Relaxed surfaces of Na2Ir6Li6As7 (P-6)

Miller indices refer to the conventional cell with roughly a = 10.0 Å, c = 3.9 Å. A slab's termination, or an adsorbate's site, needn't be the most stable one. Unless it was free, the lattice is the bulk crystal's, which may come from another functional.

A (0001) slab (21 As, 18 Ir, 18 Li and 6 Na atoms), relaxed in r2SCAN+rVV10 with the first 21 atoms held:
63
Lattice="9.8542 0 0 -4.9271 8.534 0 0 0 24.5698" pbc="T T F"
Na 0 0 11.31
Ir 6.84 1.404 11.31
Ir 2.723 1.909 11.31
As 4.927 2.845 11.31
Ir -0.863 3.278 11.31
As 1.453 3.986 11.31
Ir 5.219 5.221 11.31
As -2.202 5.283 11.31
Ir 2.52 6.148 11.31
Ir -1.657 7.642 11.31
As 0.749 7.799 11.31
As 2.346 0.373 13.26
Li 4.818 0.962 13.26
As 8.358 1.845 13.26
Li 0.902 2.462 13.26
Li 6.612 3.691 13.26
Li 3.352 3.881 13.26
Na 0 5.689 13.26
As 4.077 6.315 13.26
Li -3.246 6.522 13.26
Li 2.344 8.084 13.26
Na 0 0 6.88
As 4.927 2.845 6.89
As 1.298 3.897 7.09
As -2.201 5.461 7.09
As 0.903 7.71 7.09
Ir 6.709 1.4 7.539
Ir 2.785 2.024 7.539
Ir 5.288 5.11 7.539
Ir -1.028 3.426 7.572
Ir 2.474 5.931 7.572
Ir -1.446 7.711 7.572
As 2.397 0.439 9.325
Li 4.881 1.015 9.331
As 8.275 1.856 9.325
Li 0.863 2.534 9.313
Li 6.535 3.72 9.331
Li 3.365 3.8 9.331
Na 0 5.689 9.275
As 4.109 6.238 9.325
Li -3.164 6.519 9.313
Li 2.301 8.014 9.313
As 4.927 2.845 15.085
Na 0 0 15.239
Ir 6.832 1.398 15.197
Ir 2.722 1.919 15.197
Ir 5.228 5.218 15.197
Ir -0.883 3.304 15.26
As 1.411 3.967 15.251
As -2.197 5.328 15.251
Ir 2.507 6.117 15.26
Ir -1.624 7.647 15.26
As 0.786 7.772 15.251
Li 4.872 1.019 16.923
Li 6.535 3.709 16.923
Li 3.374 3.805 16.923
Li 0.777 2.178 17.119
Li -3.43 6.772 17.119
Li 2.652 8.118 17.119
As 2.555 0.462 17.174
As 8.177 1.982 17.174
Na 0 5.689 17.178
As 4.049 6.09 17.174

A (12-31) slab (35 As, 30 Ir, 30 Li and 10 Na atoms), relaxed in r2SCAN+rVV10 with the first 33 atoms held:
105
Lattice="10.5978 0 0 -1.7111 12.4505 0 0 0 26.2462" pbc="T T F"
As 0.761 5.626 11.069
Ir 2.068 7.759 11.109
As 4.334 3.588 11.171
Ir 5.402 5.86 11.201
As 10.525 0.027 11.38
As 8.148 3.256 12.381
As 8.887 8.551 12.45
Li 4.426 8.047 12.501
As 5.656 10.264 12.495
As 2.258 12.132 12.472
Li 8.067 5.97 12.605
Li 0.573 10 12.651
Na 6.734 0.691 12.864
Li -0.249 4.344 13.014
Ir 0.067 7.051 13.016
Ir 1.706 0.292 13.131
Ir 9.795 1.65 13.137
Li 3.716 2.131 13.076
Ir 5.911 3.793 13.102
Na 2.87 5.281 13.278
Li 8.139 11.003 13.335
As 2.196 8.267 13.555
Ir 3.503 10.399 13.594
As 5.77 6.228 13.657
Ir 6.837 8.5 13.687
As 1.363 2.668 13.865
As 9.583 5.897 14.867
As -0.276 11.191 14.935
As 8.803 0.454 14.981
As 5.404 2.322 14.958
Li 5.861 10.687 14.987
Li 3.719 0.19 15.137
Li -1.095 8.61 15.09
Li 1.563 2.756 7.374
As 6.012 3.202 7.418
As 2.756 4.939 7.518
As 3.629 10.322 7.479
Li 5.197 0.704 7.59
Li 8.206 4.712 7.645
As -0.775 6.735 7.553
Na 2.173 7.785 7.672
Li 5.898 11.679 7.699
Li -0.645 9.418 7.775
Li 5.375 6.136 8.043
Ir 7.753 1.899 8.286
Na 0.091 0.075 8.371
Ir 7.787 7.565 8.403
Ir 1.589 11.047 8.36
Ir 5.315 9.039 8.506
As 9.858 2.982 8.595
Ir 3.984 3.191 8.641
Ir 0.578 5.1 8.599
As 2.957 0.938 8.715
As 7.549 9.971 8.699
As 6.675 0.497 9.844
As 0.817 9.452 9.939
Li 2.997 5.381 9.985
As 7.426 5.863 9.961
As 4.203 7.579 9.98
Li 6.599 3.335 10.156
Li -0.849 7.368 10.194
Na 3.571 10.447 10.463
Li 8.902 1.673 10.599
Ir 9.239 4.415 10.551
Ir 9.164 10.1 10.629
Ir 6.645 11.401 10.588
Li 0.558 11.938 10.634
Ir 4.509 1.171 10.657
Na 1.433 2.641 10.779
Li 6.741 8.458 10.814
Na 8.178 3.341 15.359
Li 5.251 4.72 15.505
Li 1.196 6.961 15.474
Ir 1.508 9.707 15.474
Li 0.654 1.221 15.717
Ir 3.098 2.856 15.666
Ir 0.6 4.219 15.695
Ir 7.381 6.453 15.656
Na 4.305 7.929 15.805
Ir 6.639 0.511 15.971
As 7.144 8.934 16.119
As 3.628 10.809 16.088
Ir 8.306 11.3 16.252
As 2.857 5.228 16.36
As 0.565 8.531 17.442
Li 8.806 0.74 17.484
As 2.786 1.428 17.604
As -0.394 3.047 17.616
As 6.977 5.033 17.552
Li 0.301 11.169 17.56
Ir 4.598 0.001 17.708
Ir 4.766 5.807 17.748
Ir 8.897 9.074 17.728
Li 5.044 3.039 17.77
Ir 2.253 6.968 17.876
Ir 0.587 0.929 18.188
Na -0.788 5.964 18.158
Ir 7.935 3.042 18.282
As 6.597 1.108 18.442
Li 1.982 3.873 18.372
Li 6.784 7.518 18.368
Li 2.633 9.747 18.387
Na 5.705 10.587 18.44
As 8.61 11.206 18.79
As 4.105 7.561 19.173

A (10-10) slab (14 As, 12 Ir, 12 Li and 4 Na atoms), relaxed in r2SCAN+rVV10 with the first 18 atoms held:
42
Lattice="3.8999 0 0 0 9.8542 0 0 0 30.6521" pbc="T T F"
Li 1.95 7.51 11.845
As 0 9.105 12.13
Ir 0 1.657 12.287
Li 1.95 3.246 13.407
As 1.95 5.777 13.614
Ir 0 7.334 13.782
Na 1.95 0 14.24
As 0 2.202 14.647
Ir 0 4.635 14.708
As 0 8.401 15.944
Li 1.95 6.503 16.049
Li 1.95 3.242 16.238
Ir 0 0.863 16.651
As 0 4.927 17.085
Li 1.95 8.952 17.468
Ir 0 7.131 18.021
As 1.95 1.497 18.084
Ir 0 3.015 18.526
As 0 3.532 7.296
Li 1.95 1.59 7.521
Li 1.95 8.423 7.796
As 0 0.074 8.54
Ir 0 5.403 8.773
Li 1.95 3.873 8.876
Ir 0 2.329 9.417
As 1.95 6.524 9.463
Ir 0 7.931 9.961
Li 1.95 0.104 10.349
As 1.95 2.525 11.036
Na 0 4.842 11.539
Li 1.95 4.992 18.959
As 1.95 7.431 19.553
Na 0 9.848 19.967
Li 1.95 2.485 20.403
As 0 4.169 20.67
Ir 0 6.546 20.876
Li 1.95 8.124 21.925
Ir 0 2.305 22.121
As 1.95 1.002 22.713
Ir 0 9.464 22.867
Na 1.95 4.672 23.088
As 0 7.117 23.227

A (10-10) slab (14 As, 12 Ir, 12 Li and 4 Na atoms), relaxed in r2SCAN+rVV10 with the first 18 atoms held:
42
Lattice="3.8999 0 0 0 9.8542 0 0 0 30.768" pbc="T T F"
Ir 0 2.204 12.023
As 1.95 6.424 12.087
Ir 0 7.942 12.529
Li 1.95 0.109 12.97
As 1.95 2.581 13.559
Na 0 4.927 13.932
Li 1.95 7.51 14.382
As 0 9.105 14.667
Ir 0 1.657 14.824
Li 1.95 3.246 15.944
As 1.95 5.777 16.151
Ir 0 7.334 16.319
Na 1.95 0 16.777
As 0 2.202 17.183
Ir 0 4.635 17.245
As 0 8.401 18.481
Li 1.95 6.503 18.586
Li 1.95 3.242 18.775
Li 1.95 8.192 7.297
As 1.95 0.945 7.457
Ir 0 2.265 8.003
Na 1.95 4.814 7.99
As 0 7.101 8.591
Ir 0 9.508 8.697
Li 1.95 1.551 9.996
As 0 3.505 9.965
Li 1.95 8.103 10.168
Ir 0 5.807 10.657
As 0 9.834 11.064
Li 1.95 4.027 11.478
Ir 0 0.849 19.202
As 0 4.965 19.604
Li 1.95 8.933 20.042
Ir 0 7.151 20.52
As 1.95 1.514 20.668
Ir 0 3.046 21.063
Li 1.95 5.218 21.474
As 1.95 7.736 22.333
Na 0 0.051 22.422
Li 1.95 2.756 22.978
As 0 4.293 23.105
Ir 0 6.602 23.127

A (12-31) slab (35 As, 30 Ir, 30 Li and 10 Na atoms), relaxed in r2SCAN+rVV10 with the first 35 atoms held:
105
Lattice="10.5978 0 0 -1.7111 12.4505 0 0 0 27.0695" pbc="T T F"
Na 8.169 3.331 11.38
Li 1.186 6.985 11.53
Ir 1.502 9.691 11.532
Ir 3.142 2.932 11.647
Li 5.151 4.772 11.592
Ir 7.346 6.434 11.618
Ir 0.632 4.29 11.653
Na 4.305 7.921 11.794
Li 0.688 1.193 11.851
Ir 6.649 0.589 12.11
As 3.631 10.907 12.071
As 7.205 8.869 12.173
Ir 8.272 11.14 12.203
As 2.798 5.308 12.381
As 0.421 8.537 13.383
Li 9.008 0.877 13.503
As 2.87 1.381 13.451
As -0.36 3.094 13.497
As 6.839 4.963 13.474
Li 0.34 11.251 13.606
Li 5.154 2.83 13.653
Na 9.604 5.971 13.865
Li 2.622 9.625 14.016
Ir 2.937 12.332 14.018
Ir 4.577 5.573 14.132
Ir 2.067 6.931 14.139
Li 6.586 7.412 14.078
Ir 8.781 9.074 14.104
Li 2.123 3.834 14.337
Na 5.741 10.562 14.28
As 6.778 1.097 14.556
Ir 8.084 3.23 14.596
Ir 0.821 1.33 14.688
As 8.64 11.509 14.659
As 4.233 7.948 14.867
As 0.163 0.513 7.566
Li 4.437 8.035 8.337
As 8.149 3.243 8.414
As 8.864 8.478 8.4
As 5.63 10.209 8.499
Na 6.819 0.637 8.622
Li 8.043 5.975 8.623
Li 0.486 10.064 8.612
As 2.215 12.093 8.595
Li -0.146 4.497 8.702
Li 3.878 2.274 8.766
Ir 1.79 0.387 9.268
Ir 9.823 1.813 9.293
Na 2.924 5.354 9.347
Ir 0.023 7.218 9.265
Li 8.158 11.105 9.273
Ir 6.098 3.876 9.358
As 2.13 8.297 9.559
Ir 6.858 8.482 9.638
Ir 3.483 10.369 9.609
As 5.777 6.237 9.701
As 1.473 2.823 9.762
As 9.552 5.815 10.848
As 5.377 2.262 10.922
As 8.794 0.457 11.013
Li 5.873 10.689 10.981
As -0.286 11.185 10.974
Li -1.12 8.657 11.148
Li 3.741 0.19 11.233
As 4.27 3.999 15.908
As 1.049 5.724 15.908
As 1.842 11.162 15.904
Li -0.145 3.496 15.965
As 8.242 7.592 15.965
Li 3.473 1.395 16.073
Li 6.603 5.381 16.121
Na 0.388 8.639 16.389
Ir 6.075 2.518 16.478
Li 8.105 10.009 16.541
Li 4.067 12.222 16.512
Na 8.868 0.752 16.723
Li 3.504 6.497 16.705
Ir 5.952 8.078 16.673
Ir 3.417 9.454 16.675
Ir -0.381 11.752 16.692
Ir 9.482 5.744 16.904
As 1.143 1.786 17.113
As 8.213 3.569 17.095
Ir 2.279 4.18 17.257
As 5.662 10.44 17.261
Li 1.058 6.149 18.385
As 5.244 1.294 18.485
Li 4.922 3.977 18.558
As 5.653 6.693 18.648
As -0.84 10.404 18.643
Ir 7.543 11.205 18.639
Ir 2.964 1.892 18.66
Ir 7.474 5.255 18.68
As 2.448 8.333 18.653
Li 7.799 8.509 18.865
Ir 5.11 12.013 18.913
Ir 3.442 6.19 19.163
Na 2.034 11.233 19.155
Li 0.815 0.414 19.296
Li 7.328 2.453 19.271
Na -0.219 3.626 19.316
As 9.43 6.494 19.301
Ir 0.161 8.411 19.302
Li 4.803 9.219 19.398
As 2.653 4 19.776

A (21-31) slab (35 As, 30 Ir, 30 Li and 10 Na atoms), relaxed in r2SCAN+rVV10 with the first 36 atoms held:
105
Lattice="10.5978 0 0 1.7111 12.4505 0 0 0 26.9039" pbc="T T F"
Li 10.753 11.842 11.348
Na 2.429 7.231 11.44
As 0.674 0.456 11.504
As 2.45 4.263 11.545
Ir 6.631 0.602 11.729
Li 3.966 2.01 11.754
Li 8.475 10.213 11.763
As 6.263 3.076 11.949
As 6.292 11.821 11.854
Ir 4.687 5.016 12.037
Ir 9.966 7.562 12.381
Li 10.846 4.961 12.592
Ir 1.368 2.486 12.808
Li 5.447 7.529 12.865
As 3.759 9.419 12.942
Li 4.008 12.109 13.288
As 7.8 8.349 13.353
Na 7.728 5.281 13.511
Ir 6.021 10.114 13.511
Ir 9.965 0.625 13.63
As 9.523 11.97 13.561
Li 7.607 2.032 13.834
Na 11.591 9.871 13.926
As 9.837 3.097 13.99
As 1.015 6.904 14.03
Li 5.329 0.403 14.249
Ir 5.196 3.243 14.215
Li 2.53 4.651 14.24
As 3.146 2.011 14.34
As 4.828 5.716 14.434
Ir 3.252 7.656 14.523
Ir 8.531 10.202 14.867
Li 9.411 7.601 15.078
Ir 10.531 5.126 15.294
Li 4.012 10.17 15.351
As 2.323 12.06 15.428
Li 4.897 12.005 7.308
Li 8.249 2.092 7.623
As 6.739 4.15 7.845
Ir 2.07 1.91 8
Li 6.281 6.931 7.992
As 10.885 3.384 8.093
Ir 5.799 9.593 8.194
Li 1.375 9.287 8.528
Na 10.525 0.057 8.623
Na 3.808 4.431 8.611
As 1.92 6.7 8.635
As 4.148 1.442 8.912
Ir 8.857 4.305 8.89
Ir 3.85 7.942 8.95
As 3.673 10.381 8.956
Li 9.944 7.429 9.146
As 7.833 8.964 9.059
Li 7.101 11.581 9.353
As 7.621 0.337 9.462
Ir 6.242 2.424 9.457
Ir 9.662 10.419 9.465
Ir 0.802 5 9.885
Li 1.566 2.384 10.227
Li 6.81 4.906 10.341
Ir 4.55 12.379 10.264
As 5.211 6.742 10.445
As 9.232 5.703 10.85
Li 5.413 9.523 10.782
Ir 7.469 7.503 10.98
As 11.019 9.232 10.984
Na 9.136 2.529 11.083
Ir 2.521 10.439 11.129
Li 0.837 2.264 15.732
Ir 2.882 0.243 15.95
Na 6.262 8.018 15.909
As 6.389 10.981 15.89
As 6.428 2.152 16.053
Ir 8.604 3.238 16.207
Li 6.143 4.567 16.278
Na 8.442 0.052 16.417
As 8.424 5.688 16.542
As 10.113 9.526 16.569
Li 3.944 2.994 16.731
Li 1.093 7.298 16.693
As 1.73 4.704 16.823
Ir 3.863 5.808 16.769
As 3.453 8.298 16.931
Ir 1.824 10.237 16.87
Ir 5.372 0.461 17.375
Li 7.931 10.233 17.656
Li 0.869 0.263 17.826
Ir 9.067 7.693 17.843
Ir 6.625 6.264 18.073
As 9.75 2.301 18.166
Ir 1.51 2.79 18.157
As 3.215 1.143 18.251
Li 10.109 4.871 18.267
Na 4.874 10.609 18.657
As 4.847 4.891 18.774
Ir 2.038 8.481 18.919
As 8.641 12.338 19.04
Na 6.946 2.874 19.073
Ir 9.206 0.252 19.199
As 7.138 8.232 19.183
Li 2.297 5.332 19.31
Li 4.439 7.412 19.254
As 1.833 10.865 19.281
As 10.847 7.139 19.386
Li 10.062 9.827 19.433

A (20-21) slab (28 As, 24 Ir, 24 Li and 8 Na atoms), relaxed in r2SCAN+rVV10 with the first 30 atoms held:
84
Lattice="9.8542 0 0 4.9271 11.5614 0 0 0 26.5065" pbc="T T F"
Ir 7.447 0.87 11.403
Ir 12.577 6.671 11.384
Li 7.272 3.614 11.536
Li 13.206 9.442 11.493
Li 6.612 9.302 11.621
Ir 6.84 6.298 11.725
Ir 0.292 0.186 12.028
As 2.725 0.231 11.987
Li 10.756 8.395 12.451
Li 1.681 2.462 12.59
As 9.004 2.309 12.729
Na 9.854 5.262 12.672
As 8.358 7.94 12.866
As 11.307 10.835 12.862
Na 4.927 1.847 13.152
As 5.676 4.72 13.167
Ir 3.27 4.604 13.273
Ir 8.991 10.313 13.339
Li 4.818 7.288 13.462
As 4.927 9.993 13.631
As 12.2 6.853 13.859
Ir 7.447 3.501 14.282
Ir 12.577 9.302 14.263
Li 8.279 0.512 14.372
Li 7.272 6.246 14.415
Li 1.685 0.372 14.5
Ir 6.84 8.929 14.604
Ir 10.146 2.817 14.907
As 2.725 2.862 14.865
Li 10.756 11.026 15.329
Li 4.992 2.148 7.385
As 10.725 10.775 7.493
As 4.99 4.924 7.636
Ir 8.465 11.067 7.822
As 2.627 1.647 8.235
Li 3.56 7.341 8.316
Li 7.419 1.157 8.404
Li 6.595 6.768 8.627
Ir 3.174 3.962 8.678
As 7.66 9.127 8.91
Ir 12.387 9.881 8.857
Ir 6.623 3.823 9.013
Li 10.845 5.664 9.047
Ir 5.255 9.215 9.375
Na 9.877 2.711 9.66
Li 6.654 11.444 9.713
As 13.996 11.379 9.8
As 8.252 5.327 9.913
As 11.265 8.069 9.864
As 5.701 1.995 10.187
Na 9.856 10.694 10.329
Ir 8.92 7.662 10.396
Ir 3.308 2.047 10.596
Li 4.775 4.682 10.689
As 4.936 7.328 10.705
As 2.259 4.31 10.935
Li 11.572 5.114 15.421
As 8.988 4.941 15.565
Na 9.84 7.873 15.589
As 8.385 10.56 15.718
Na 4.87 4.634 15.841
As 6.403 2.059 15.884
As 5.709 7.384 16.116
Ir 3.307 7.337 16.242
Li 4.8 9.946 16.327
Ir 4.148 1.667 16.403
As 9.812 1.131 16.681
As 12.191 9.509 16.762
Ir 7.619 0.301 16.904
Ir 1.969 0.101 17.211
Ir 7.434 6.098 17.233
Li 8.405 3.24 17.415
Li 1.58 2.977 17.507
Ir 10.182 5.538 17.54
Li 7.324 8.903 17.456
As 2.707 5.488 17.765
Ir 4.039 3.616 18.345
As 6.226 4.371 18.376
Li 11.432 7.672 18.369
Na 9.783 10.455 18.398
Li 6.133 1.785 18.558
As 3.29 1.366 18.792
As 8.92 7.092 18.825
Na 4.977 6.889 19.009

A (10-11) slab (21 As, 18 Ir, 18 Li and 6 Na atoms), relaxed in r2SCAN+rVV10 with the first 21 atoms held:
63
Lattice="9.8542 0 0 4.9271 9.3828 0 0 0 24.8778" pbc="T T F"
Na 9.854 1.621 10.957
Li 3.352 5.961 11.118
Li 6.612 5.789 11.196
Ir 3.27 0.81 11.328
As 5.676 0.953 11.262
Li 10.756 4.67 11.707
Ir 12.374 8.833 11.949
As 8.358 4.11 11.964
Li 4.818 3.307 12.331
Ir 5.219 7.991 12.334
As 7.652 8.047 12.308
As 2.346 2.771 12.575
As 11.307 6.867 12.848
Li 7.272 2.022 12.918
Ir 8.991 6.223 13.142
As 4.927 5.829 13.322
Li 1.681 0.602 13.567
As 9.004 0.413 13.653
Ir 2.723 4.978 13.711
Ir 6.84 4.519 13.921
Na 9.854 9.227 13.913
Na 5.056 8.898 7.31
As 10.643 8.339 7.571
Li 3.472 5.083 7.662
Li 6.683 4.306 7.774
Li 10.694 2.95 8.131
Ir 8.391 8.608 8.055
As 8.267 2.555 8.388
As 7.679 6.448 8.635
Ir 12.346 7.207 8.707
Li 4.85 1.587 8.803
As 2.399 1.111 9.035
Ir 5.272 6.382 9.004
As 11.231 5.178 9.166
Li 7.266 0.402 9.294
Ir 8.942 4.597 9.589
As 4.911 4.16 9.696
Ir 2.703 3.337 10.05
As 13.977 8.229 10.125
Li 6.649 8.36 10.068
Ir 6.803 2.86 10.332
Na 9.858 7.578 10.385
Na 9.856 3.237 14.532
Li 6.6 7.442 14.731
Li 13.237 7.596 14.658
As 5.667 2.64 14.922
Ir 3.262 2.497 14.981
Li 10.76 6.349 15.224
Ir 7.384 1.1 15.543
As 8.382 5.738 15.451
Ir 0.327 0.288 15.856
Li 4.918 5.155 15.856
As 2.725 0.387 16.028
As 2.453 4.506 16.108
Ir 9 7.897 16.531
As 11.29 8.526 16.582
Li 7.335 3.798 16.711
Ir 12.676 6.663 16.977
Ir 6.899 6.467 17.142
As 8.895 1.776 17.216
Li 1.528 2.366 17.218
As 4.923 7.664 17.172
Na 4.957 1.445 17.614

A (11-21) slab (28 As, 24 Ir, 24 Li and 8 Na atoms), relaxed in r2SCAN+rVV10 with the first 32 atoms held:
84
Lattice="10.5978 0 0 -3.1462 10.12 0 0 0 26.9256" pbc="T T F"
Ir 5.911 2.499 11.3
Li -0.249 3.055 11.35
Li 8.067 4.731 11.353
As 1.363 1.221 11.763
Na 2.87 3.898 11.836
Li 4.426 6.77 11.762
As -1.711 7.271 11.836
Ir 0.067 5.678 12.017
As 5.656 8.921 12.301
As 5.77 4.724 12.436
Li 0.573 8.627 12.387
As 5.404 0.618 12.738
As 2.196 6.725 12.837
Ir 6.837 6.918 13.023
Li -2.458 9.431 13.297
Na 8.169 1.499 13.365
Ir 3.503 8.782 13.4
Ir 3.142 1.047 13.526
As -1.015 4.105 13.527
Ir 0.632 2.362 13.866
Li 5.151 2.844 13.924
Ir 7.346 4.448 14.358
Li 1.186 5.004 14.408
Li -1.095 6.68 14.411
As 2.798 3.17 14.821
Li 5.861 8.719 14.82
Na 4.305 5.847 14.894
As -0.276 9.221 14.894
Ir 1.502 7.627 15.075
Li 5.154 0.456 15.445
As 10.238 0.75 15.359
As 7.205 6.673 15.494
Li -0.589 9.099 7.447
As 6.775 0.026 7.604
Ir 7.51 7.414 7.695
Li 9.064 1.428 7.985
Li 6.586 2.771 8.272
Ir 5.38 8.881 8.428
Ir 4.704 0.567 8.54
Li 2.992 4.872 8.543
As 7.321 5.274 8.5
As -2.849 9.598 8.591
Na 1.52 2.07 8.867
Ir 9.122 3.87 9.185
Li -1.043 6.734 9.242
As 4.206 6.976 9.176
As 4.346 2.781 9.365
As 0.82 8.682 9.57
As 0.635 4.837 9.736
Ir 5.372 4.981 9.897
Li 6.796 7.487 10.233
Ir 2.061 6.765 10.314
As 8.099 2.083 10.369
Ir -1.365 9.254 10.528
Na 3.49 9.584 10.465
Ir 9.704 0.305 10.606
Li 3.72 0.888 10.917
As 6.838 2.563 15.763
As 3.685 8.656 15.866
Ir -2.338 8.845 16.063
Li 2.101 1.258 16.27
Na -0.981 3.52 16.293
Ir 8.212 0.779 16.6
Ir 4.581 2.949 16.591
As 0.475 6.041 16.624
Ir 2.039 4.251 16.993
Li 6.513 4.818 16.985
Ir -1.767 6.364 17.44
Li 0.266 8.579 17.403
Li 2.697 6.965 17.57
Li 10.325 0.263 17.908
Ir 2.881 9.664 17.864
As 4.258 1.015 17.996
As 4.156 4.9 18.032
Na 5.716 7.61 18.15
As 0.914 2.586 18.419
Li 6.497 2.366 18.499
As -1.994 8.484 18.534
Ir 2.109 0.539 18.727
Ir 9.193 2.347 18.819
As 8.296 4.491 18.788
As 7.968 0.259 19.061
Li 3.291 2.985 19.325
Na 0.354 5.318 19.548

A (21-31) slab (35 As, 30 Ir, 30 Li and 10 Na atoms), relaxed in r2SCAN+rVV10 with the first 41 atoms held:
105
Lattice="10.5978 0 0 1.7111 12.4505 0 0 0 27.2477" pbc="T T F"
Li 10.846 4.961 11.462
Ir 1.368 2.486 11.678
Li 5.447 7.529 11.735
As 3.759 9.419 11.812
As 7.8 8.349 12.223
Li 4.008 12.109 12.158
Na 7.728 5.281 12.381
Ir 6.021 10.114 12.381
As 9.523 11.97 12.431
Ir 9.965 0.625 12.5
Li 7.607 2.032 12.703
Na 11.591 9.871 12.795
As 9.837 3.097 12.859
As 1.015 6.904 12.9
Li 5.329 0.403 13.119
Ir 5.196 3.243 13.084
Li 2.53 4.651 13.109
As 3.146 2.011 13.21
As 4.828 5.716 13.304
Ir 3.252 7.656 13.393
Ir 8.531 10.202 13.736
Li 9.411 7.601 13.948
Ir 10.531 5.126 14.164
Li 4.012 10.17 14.221
As 2.323 12.06 14.298
Li 0.862 2.299 14.644
As 6.365 10.99 14.708
Ir 2.875 0.304 14.867
As 6.377 2.16 14.917
Na 6.292 7.921 14.867
Ir 8.53 3.265 14.986
Li 6.172 4.672 15.189
Na 8.445 0.061 15.281
As 8.402 5.737 15.345
As 10.177 9.544 15.386
Li 3.894 3.043 15.604
Ir 3.761 5.883 15.57
Li 1.095 7.291 15.595
As 1.711 4.651 15.695
As 3.393 8.357 15.79
Ir 1.816 10.297 15.878
As 1.814 6.676 7.44
Na 12.245 12.407 7.396
Li 1.314 9.34 7.493
Na 3.877 4.564 7.65
Ir 3.72 7.94 7.849
As 3.927 1.537 7.907
As 3.674 10.312 7.912
Li 7.1 11.788 7.978
As 7.752 0.612 8.083
Li 9.909 7.613 8.229
As 7.839 9.234 8.246
Ir 9.646 10.665 8.537
Ir 5.987 2.141 8.749
Li 1.629 2.499 8.779
Li 6.92 4.838 8.896
Ir 0.815 5.187 8.94
As 5.25 6.775 9.204
Ir 4.574 12.24 9.154
Li 5.407 9.475 9.627
As 9.243 5.737 9.749
Ir 7.481 7.487 9.794
Na 9.151 2.676 9.856
As 10.998 9.309 9.958
Ir 2.483 10.508 10.073
As 0.752 0.556 10.28
Na 2.447 7.251 10.342
Li 10.917 11.882 10.33
Ir 6.805 0.189 10.393
As 2.461 4.264 10.391
Li 3.966 1.997 10.643
Li 8.502 10.106 10.744
As 6.33 11.778 10.727
As 6.222 3.273 10.822
Ir 4.673 5.136 10.913
Ir 9.948 7.582 11.284
Ir 5.348 0.467 16.291
Li 8.009 10.299 16.4
Ir 9.19 7.714 16.649
Li 0.869 0.327 16.715
As 9.682 2.198 16.831
Li 9.975 4.868 16.939
As 3.101 1.099 17.189
Ir 1.209 3.049 17.451
As 4.995 4.937 17.497
Ir 7.208 5.899 17.526
Na 4.891 10.534 17.522
As 7.084 8.337 17.839
Na 6.926 2.732 17.929
Ir 2.136 8.476 17.852
Ir 9.263 0.196 18.039
Li 4.654 7.435 18.042
As 8.646 12.281 18.021
Li 2.56 5.568 18.128
Ir 3.876 3.027 18.301
Li 10.151 9.837 18.277
As 1.922 10.869 18.322
As 10.895 7.168 18.354
Ir 7.632 10.362 18.841
Li 4.689 0.508 19.219
As 8.483 4.782 19.228
Ir 10.812 4.993 19.231
Li 9.971 2.285 19.542
Li 8.651 7.402 19.633
As 2.057 3.509 19.77

A (11-21) slab (28 As, 24 Ir, 24 Li and 8 Na atoms), relaxed in r2SCAN+rVV10 with the first 32 atoms held:
84
Lattice="10.5978 0 0 -3.1462 10.12 0 0 0 27.0866" pbc="T T F"
Ir 5.911 2.499 11.461
Li -0.249 3.055 11.511
Li 8.067 4.731 11.514
As 1.363 1.221 11.924
Li 4.426 6.77 11.923
Na 2.87 3.898 11.997
As -1.711 7.271 11.997
Ir 0.067 5.678 12.178
Li 0.573 8.627 12.548
As 5.656 8.921 12.462
As 5.77 4.724 12.597
As 5.404 0.618 12.899
As 2.196 6.725 12.998
Ir 6.837 6.918 13.184
Na 8.169 1.499 13.526
Li -2.458 9.431 13.458
Ir 3.503 8.782 13.561
Ir 3.142 1.047 13.687
As -1.015 4.105 13.688
Ir 0.632 2.362 14.027
Li 5.151 2.844 14.085
Ir 7.346 4.448 14.519
Li 1.186 5.004 14.569
Li -1.095 6.68 14.572
As 2.798 3.17 14.982
Li 5.861 8.719 14.981
Na 4.305 5.847 15.055
As -0.276 9.221 15.055
Ir 1.502 7.627 15.236
As 10.238 0.75 15.52
Li 5.154 0.456 15.606
As 7.205 6.673 15.655
Na 2.364 7.818 7.348
As 6.839 0.19 7.728
Li -0.715 9.188 7.72
Ir 7.521 7.428 7.86
Li 9.087 1.456 8.147
Li 6.606 2.8 8.422
Ir 5.352 8.873 8.519
Ir 4.696 0.556 8.639
As 7.358 5.277 8.641
As -2.922 9.629 8.75
Li 3.042 4.787 8.874
Na 1.526 2.066 9.032
Ir 9.14 3.868 9.349
Li -1.026 6.723 9.423
As 4.254 6.936 9.351
As 4.376 2.751 9.522
As 0.791 8.711 9.75
As 0.658 4.819 9.908
Ir 5.431 4.96 10.072
Ir 2.051 6.768 10.424
Li 6.799 7.516 10.387
As 8.093 2.091 10.533
Na 3.495 9.586 10.597
Ir -1.405 9.259 10.675
Ir 9.701 0.327 10.791
Li 3.716 0.879 11.064
As 6.849 2.56 15.919
As 3.669 8.633 16.038
Ir -2.346 8.855 16.202
Li 2.105 1.256 16.432
Na -0.979 3.544 16.432
Ir 8.213 0.779 16.75
Ir 4.615 2.97 16.754
As 0.489 6.048 16.819
Ir 2.053 4.257 17.108
Li 6.59 4.804 17.19
Ir -1.75 6.401 17.583
Li 0.269 8.607 17.574
Li 2.615 6.996 17.958
Ir 2.866 9.698 18.006
Li 10.331 0.291 18.055
As 4.162 4.942 18.119
As 4.248 1.06 18.178
Na 5.727 7.634 18.304
As 0.9 2.651 18.548
Li 6.498 2.379 18.681
As -1.98 8.534 18.67
Ir 2.094 0.61 18.907
Ir 9.187 2.368 18.935
As 8.509 4.568 18.992
As 7.962 0.274 19.208
Li 3.241 3.099 19.532
